Tetragonal Mg2ZnAs2P4 from first principles

This crystal was derived from Mg3Sb2P4 (P-43m; itself a randomly generated crystal) by replacing Sb by As, then replacing 33.3% of the Mg by Zn in an ordered pattern.

r2SCAN: meta-GGA DFT (our DFT code), gave the structure
LDA: plane-wave DFT (VASP), relaxed for itself
PET-MAD-S 1.6: machine-learned potential, relaxed for itself
PBE: plane-wave DFT (our DFT code), relaxed for itself

Computing times, on virtual CPUs of a shared Intel Xeon (Granite Rapids) server
Method | k-points | One run
r2SCAN (our DFT code) | 6×6×6 | 3.2 min on 1 CPU
r2SCAN (VASP) | 6×6×6 | not given
LDA (VASP) | 6×6×6 | not given
PBE (our DFT code) | 6×6×6 | 38 s on 1 CPU
r2SCAN (our DFT code, second run) | 6×6×6 | 58 s on 1 CPU
PET-MAD-S 1.6 | n/a | under 1 s on 1 CPU
One run is the wall time to compute the 9-atom cell from scratch, at fixed geometry with those k-points, plus any analysis of its bands, orbitals and charges, which differs between methods.

A machine-learned potential finds that this structure, once disturbed, distorts and gains at least 7 meV per atom. The density of states is a broadened average over interpolated bands, and can be 20% or more from the value at the Fermi level itself. The formation energy's elemental references include orthorhombic P.

data_Mg2ZnAs2P4
_symmetry_space_group_name_H-M 'P-42m'
_symmetry_Int_Tables_number 111
_cell_length_a 5.808
_cell_length_b 5.808
_cell_length_c 5.792
_cell_angle_alpha 90
_cell_angle_beta 90
_cell_angle_gamma 90
loop_
_atom_site_label
_atom_site_fract_x
_atom_site_fract_y
_atom_site_fract_z
Zn1 0 0 0.5
Mg1 0 0.5 0
P1 0.247 0.247 0.2647
As1 0 0 0
As2 0.5 0.5 0.5

At 0 K, PET-MAD-S 1.6 finds it unstable, with imaginary vibration at the zone centre (down to 126i cm⁻¹).

Method | Formation energy (eV/atom) | Volume per atom (Å³) | Density of states within 0.4 eV of E_F (states/eV per atom)
r2SCAN | −0.074 | 21.71 | 0.25
LDA | −0.030 | 21.02 | 0.27
PET-MAD-S 1.6 | −0.065 | 21.30 | n/a
PBE | −0.055 | 22.22 | 0.27

It has no band gap in r2SCAN, and the states at the Fermi level are mainly P p and As p.